Relaxed structures from a DFT study of Ta on Ti's site in Ti (P63/mmc)

They can include metastable forms and reference structures, such as a clean host or a free molecule. Learned potentials proposed many of the starting structures, and made any amorphous part.

A periodic cell (TaTi95), relaxed in PBEsol:
96
Lattice="11.6032 0 0 -5.8016 10.0487 0 0 0 13.7671" pbc="T T T"
Ta 0.002 1.673 1.143
Ti 2.903 1.67 1.143
Ti 5.805 1.675 1.142
Ti 8.706 1.67 1.142
Ti -1.442 4.19 1.142
Ti 1.448 4.189 1.142
Ti 4.353 4.188 1.142
Ti 7.258 4.188 1.143
Ti -2.897 6.702 1.143
Ti 0.004 6.699 1.143
Ti 2.902 6.701 1.141
Ti 5.804 6.701 1.141
Ti -4.341 9.216 1.142
Ti -1.447 9.212 1.142
Ti 1.453 9.212 1.142
Ti 4.348 9.217 1.142
Ti 4.357 0.838 3.437
Ti 7.255 0.839 3.438
Ti 2.909 3.353 3.438
Ti 5.805 3.351 3.435
Ti 8.703 3.352 3.438
Ti -1.448 5.862 3.437
Ti 1.455 5.863 3.437
Ti 4.355 5.863 3.436
Ti 7.254 5.864 3.436
Ti -2.896 8.375 3.439
Ti 0.003 8.375 3.438
Ti 2.904 8.373 3.437
Ti 5.806 8.371 3.436
Ti 1.453 0.84 3.458
Ti 10.157 0.839 3.458
Ti 0.004 3.349 3.457
Ti 0.003 1.677 5.746
Ti 2.909 1.679 5.733
Ti 5.805 1.677 5.731
Ti 8.701 1.679 5.734
Ti -1.451 4.19 5.734
Ti 1.46 4.19 5.734
Ti 4.356 4.189 5.732
Ti 7.255 4.189 5.732
Ti -2.897 6.7 5.73
Ti 0.003 6.699 5.731
Ti 2.903 6.701 5.732
Ti 5.806 6.7 5.732
Ti -4.349 9.207 5.733
Ti -1.447 9.214 5.733
Ti 1.454 9.213 5.73
Ti 4.356 9.206 5.733
Ti 1.461 0.835 8.026
Ti 4.356 0.84 8.026
Ti 7.253 0.838 8.026
Ti 10.151 0.835 8.026
Ti 2.904 3.35 8.026
Ti 0.003 3.359 8.025
Ti 5.806 3.351 8.025
Ti 8.707 3.35 8.026
Ti -1.449 5.865 8.026
Ti 1.454 5.864 8.026
Ti 4.354 5.863 8.025
Ti 7.256 5.864 8.026
Ti -2.897 8.373 8.026
Ti 0.005 8.374 8.025
Ti 2.904 8.375 8.026
Ti 5.805 8.376 8.026
Ti 0.004 1.677 10.305
Ti 2.909 1.678 10.319
Ti 5.805 1.677 10.321
Ti 8.701 1.679 10.317
Ti -1.451 4.19 10.318
Ti 1.459 4.19 10.318
Ti 4.356 4.189 10.318
Ti 7.255 4.189 10.319
Ti -2.897 6.7 10.321
Ti 0.003 6.7 10.321
Ti 2.904 6.701 10.32
Ti 5.805 6.7 10.319
Ti -4.349 9.207 10.318
Ti -1.447 9.213 10.32
Ti 1.454 9.212 10.32
Ti 4.355 9.207 10.319
Ti 1.452 0.841 12.594
Ti 4.356 0.839 12.615
Ti 7.255 0.838 12.614
Ti 10.158 0.841 12.594
Ti 0.004 3.348 12.594
Ti 2.91 3.353 12.615
Ti 5.806 3.353 12.616
Ti 8.702 3.353 12.614
Ti -1.448 5.864 12.615
Ti 1.454 5.863 12.614
Ti 4.355 5.863 12.615
Ti 7.256 5.863 12.616
Ti -2.897 8.375 12.613
Ti 0.004 8.374 12.614
Ti 2.904 8.375 12.614
Ti 5.806 8.372 12.616
